Relaxed structures from a DFT study of atomic F adsorbed on bare TiN(111), ending in Ti

They can include metastable forms and reference structures, such as a clean host or a free molecule. Learned potentials proposed many of the starting structures, and made any amorphous part.

A slab (FN36O12Ti48, net moment 5.5 μB), relaxed in rev-vdW-DF2 with the first 48 atoms held:
97
Lattice="10.362 0 0 -5.181 8.9737 0 0 0 25.035" pbc="T T F"
O 1.727 0 5.007
O 6.908 0 5.007
O -0.863 1.496 5.007
O 4.317 1.496 5.007
O 1.727 2.991 5.007
O 6.908 2.991 5.007
O -0.863 4.487 5.007
O 4.317 4.487 5.007
O -3.454 5.982 5.007
O 1.727 5.982 5.007
O -0.863 7.479 5.007
O 4.317 7.479 5.007
Ti 3.454 0 5.958
Ti 8.635 0 5.958
Ti 0.863 1.496 5.958
Ti 6.045 1.496 5.958
Ti -1.727 2.991 5.958
Ti 3.454 2.991 5.958
Ti 0.863 4.487 5.958
Ti 6.045 4.487 5.958
Ti -1.727 5.982 5.958
Ti 3.454 5.982 5.958
Ti -4.317 7.479 5.958
Ti 0.863 7.479 5.958
N 0 0 7.18
N 5.181 0 7.18
N 2.591 1.496 7.18
N 7.772 1.496 7.18
N 0 2.991 7.18
N 5.181 2.991 7.18
N -2.591 4.487 7.18
N 2.591 4.487 7.18
N 0 5.982 7.18
N 5.181 5.982 7.18
N -2.591 7.479 7.18
N 2.591 7.479 7.18
Ti 1.727 0 8.401
Ti 6.908 0 8.401
Ti -0.863 1.496 8.401
Ti 4.317 1.496 8.401
Ti 1.727 2.991 8.401
Ti 6.908 2.991 8.401
Ti -0.863 4.487 8.401
Ti 4.317 4.487 8.401
Ti -3.454 5.982 8.401
Ti 1.727 5.982 8.401
Ti -0.863 7.479 8.401
Ti 4.317 7.479 8.401
N 3.455 0.001 9.64
N 8.636 0.004 9.639
N 0.864 1.497 9.64
N 6.045 1.5 9.639
N -1.726 2.996 9.639
N 3.455 2.994 9.639
N 0.867 4.489 9.64
N 6.045 4.492 9.642
N -1.725 5.986 9.639
N 3.458 5.986 9.642
N -4.317 7.479 9.643
N 0.867 7.482 9.639
Ti 5.182 0.001 10.88
Ti 2.59 1.494 10.877
Ti 7.771 1.499 10.876
Ti 0 2.993 10.88
Ti 5.184 2.995 10.879
Ti 2.592 4.491 10.88
Ti 7.769 4.488 10.88
Ti 0.003 5.984 10.876
Ti 5.181 5.982 10.888
Ti -2.593 7.48 10.88
Ti 2.593 7.477 10.88
Ti -5.178 8.972 10.88
N 1.733 0.011 12.105
N 6.906 0.008 12.106
N -0.862 1.504 12.106
N 4.319 1.495 12.106
N 1.726 2.992 12.106
N 6.914 2.988 12.105
N -0.856 4.489 12.106
N 4.317 4.487 12.124
N -3.447 5.987 12.124
N 1.721 5.987 12.105
N -0.857 7.484 12.106
N 4.318 7.486 12.124
Ti 8.625 0.032 13.205
Ti 0.864 1.492 13.214
Ti 6.044 1.517 13.214
Ti -1.731 3.009 13.213
Ti 3.446 2.977 13.205
Ti 0.882 4.497 13.214
Ti 6.048 4.498 13.232
Ti -1.695 5.99 13.205
Ti 3.462 5.991 13.232
Ti -4.314 7.483 13.231
Ti 0.881 7.484 13.213
Ti -1.73 8.973 13.214
F 5.183 5.986 14.504

A slab (FN36O12Ti48, net moment 5.1 μB), relaxed in vdW-DF2 with the first 48 atoms held:
97
Lattice="10.6041 0 0 -5.3021 9.1834 0 0 0 25.62" pbc="T T F"
O 1.768 0 5.124
O 7.069 0 5.124
O -0.883 1.531 5.124
O 4.418 1.531 5.124
O 1.768 3.061 5.124
O 7.069 3.061 5.124
O -0.883 4.592 5.124
O 4.418 4.592 5.124
O -3.535 6.122 5.124
O 1.768 6.122 5.124
O -0.883 7.653 5.124
O 4.418 7.653 5.124
Ti 3.534 0 6.098
Ti 8.837 0 6.098
Ti 0.883 1.531 6.098
Ti 6.186 1.531 6.098
Ti -1.768 3.061 6.098
Ti 3.534 3.061 6.098
Ti 0.883 4.592 6.098
Ti 6.186 4.592 6.098
Ti -1.768 6.122 6.098
Ti 3.534 6.122 6.098
Ti -4.418 7.653 6.098
Ti 0.883 7.653 6.098
N 0 0 7.348
N 5.302 0 7.348
N 2.651 1.531 7.348
N 7.953 1.531 7.348
N 0 3.061 7.348
N 5.302 3.061 7.348
N -2.651 4.592 7.348
N 2.651 4.592 7.348
N 0 6.122 7.348
N 5.302 6.122 7.348
N -2.651 7.653 7.348
N 2.651 7.653 7.348
Ti 1.768 0 8.597
Ti 7.069 0 8.597
Ti -0.883 1.531 8.597
Ti 4.418 1.531 8.597
Ti 1.768 3.061 8.597
Ti 7.069 3.061 8.597
Ti -0.883 4.592 8.597
Ti 4.418 4.592 8.597
Ti -3.535 6.122 8.597
Ti 1.768 6.122 8.597
Ti -0.883 7.653 8.597
Ti 4.418 7.653 8.597
N 3.536 0.001 9.862
N 8.838 0.003 9.862
N 0.884 1.532 9.861
N 6.185 1.534 9.862
N -1.766 3.065 9.861
N 3.536 3.063 9.862
N 0.886 4.593 9.862
N 6.185 4.597 9.866
N -1.765 6.125 9.862
N 3.539 6.125 9.866
N -4.418 7.653 9.866
N 0.887 7.656 9.861
Ti 5.303 0.001 11.132
Ti 2.649 1.527 11.13
Ti 7.951 1.535 11.128
Ti 0 3.062 11.131
Ti 5.304 3.065 11.128
Ti 2.653 4.596 11.128
Ti 7.95 4.593 11.129
Ti 0.005 6.123 11.128
Ti 5.302 6.122 11.145
Ti -2.654 7.653 11.129
Ti 2.654 7.65 11.129
Ti -5.3 9.181 11.129
N 1.775 0.013 12.382
N 7.067 0.007 12.387
N -0.882 1.539 12.386
N 4.42 1.529 12.387
N 1.765 3.061 12.387
N 7.077 3.055 12.382
N -0.877 4.593 12.387
N 4.419 4.593 12.411
N -3.532 6.127 12.41
N 1.758 6.126 12.382
N -0.878 7.659 12.387
N 4.42 7.657 12.41
Ti 8.827 0.031 13.511
Ti 0.882 1.526 13.523
Ti 6.184 1.553 13.523
Ti 3.526 3.046 13.511
Ti -1.772 3.08 13.521
Ti 0.903 4.601 13.523
Ti 6.2 4.582 13.544
Ti -1.736 6.129 13.511
Ti 3.519 6.13 13.544
Ti -4.404 7.677 13.543
Ti 0.902 7.658 13.522
Ti -1.771 9.18 13.524
F 5.304 6.125 14.806

A slab (FN36O12Ti48, net moment 6.6 μB), relaxed in RPBE with the first 48 atoms held:
97
Lattice="10.4686 0 0 -5.2343 9.066 0 0 0 25.2925" pbc="T T F"
O 1.745 0 5.059
O 6.979 0 5.059
O -0.872 1.512 5.059
O 4.361 1.512 5.059
O 1.745 3.022 5.059
O 6.979 3.022 5.059
O -0.872 4.533 5.059
O 4.361 4.533 5.059
O -3.489 6.044 5.059
O 1.745 6.044 5.059
O -0.872 7.555 5.059
O 4.361 7.555 5.059
Ti 3.489 0 6.02
Ti 8.724 0 6.02
Ti 0.872 1.512 6.02
Ti 6.107 1.512 6.02
Ti -1.745 3.022 6.02
Ti 3.489 3.022 6.02
Ti 0.872 4.533 6.02
Ti 6.107 4.533 6.02
Ti -1.745 6.044 6.02
Ti 3.489 6.044 6.02
Ti -4.361 7.555 6.02
Ti 0.872 7.555 6.02
N 0 0 7.254
N 5.234 0 7.254
N 2.617 1.512 7.254
N 7.852 1.512 7.254
N 0 3.022 7.254
N 5.234 3.022 7.254
N -2.617 4.533 7.254
N 2.617 4.533 7.254
N 0 6.044 7.254
N 5.234 6.044 7.254
N -2.617 7.555 7.254
N 2.617 7.555 7.254
Ti 1.745 0 8.487
Ti 6.979 0 8.487
Ti -0.872 1.512 8.487
Ti 4.361 1.512 8.487
Ti 1.745 3.022 8.487
Ti 6.979 3.022 8.487
Ti -0.872 4.533 8.487
Ti 4.361 4.533 8.487
Ti -3.489 6.044 8.487
Ti 1.745 6.044 8.487
Ti -0.872 7.555 8.487
Ti 4.361 7.555 8.487
N 3.491 0.002 9.74
N 8.725 0.004 9.739
N 0.873 1.513 9.74
N 6.107 1.515 9.74
N -1.743 3.027 9.739
N 3.491 3.024 9.739
N 0.876 4.536 9.74
N 6.107 4.539 9.743
N -1.742 6.048 9.739
N 3.494 6.048 9.743
N -4.361 7.556 9.744
N 0.876 7.559 9.74
Ti 5.236 0.001 10.993
Ti 2.616 1.509 10.992
Ti 7.85 1.515 10.99
Ti 0 3.024 10.992
Ti 5.238 3.026 10.992
Ti 2.619 4.538 10.992
Ti 7.848 4.534 10.992
Ti 0.004 6.045 10.99
Ti 5.234 6.044 11.004
Ti -2.62 7.557 10.993
Ti 2.62 7.553 10.992
Ti -5.231 9.064 10.993
N 1.752 0.013 12.227
N 6.977 0.008 12.23
N -0.87 1.521 12.229
N 4.364 1.511 12.23
N 1.743 3.024 12.229
N 6.987 3.019 12.226
N -0.865 4.536 12.229
N 1.738 6.049 12.226
N -0.865 7.562 12.23
N 4.363 4.535 12.252
N -3.484 6.05 12.252
N 4.364 7.563 12.252
Ti 3.487 0.001 13.349
Ti 8.714 0.033 13.338
Ti 0.874 1.51 13.348
Ti 6.108 1.534 13.348
Ti -1.747 3.041 13.346
Ti 3.481 3.009 13.338
Ti 0.891 4.545 13.347
Ti -1.712 6.052 13.338
Ti 0.89 7.562 13.347
Ti 6.116 4.538 13.364
Ti 3.489 6.054 13.364
Ti -4.354 7.57 13.363
F 5.237 6.048 14.665
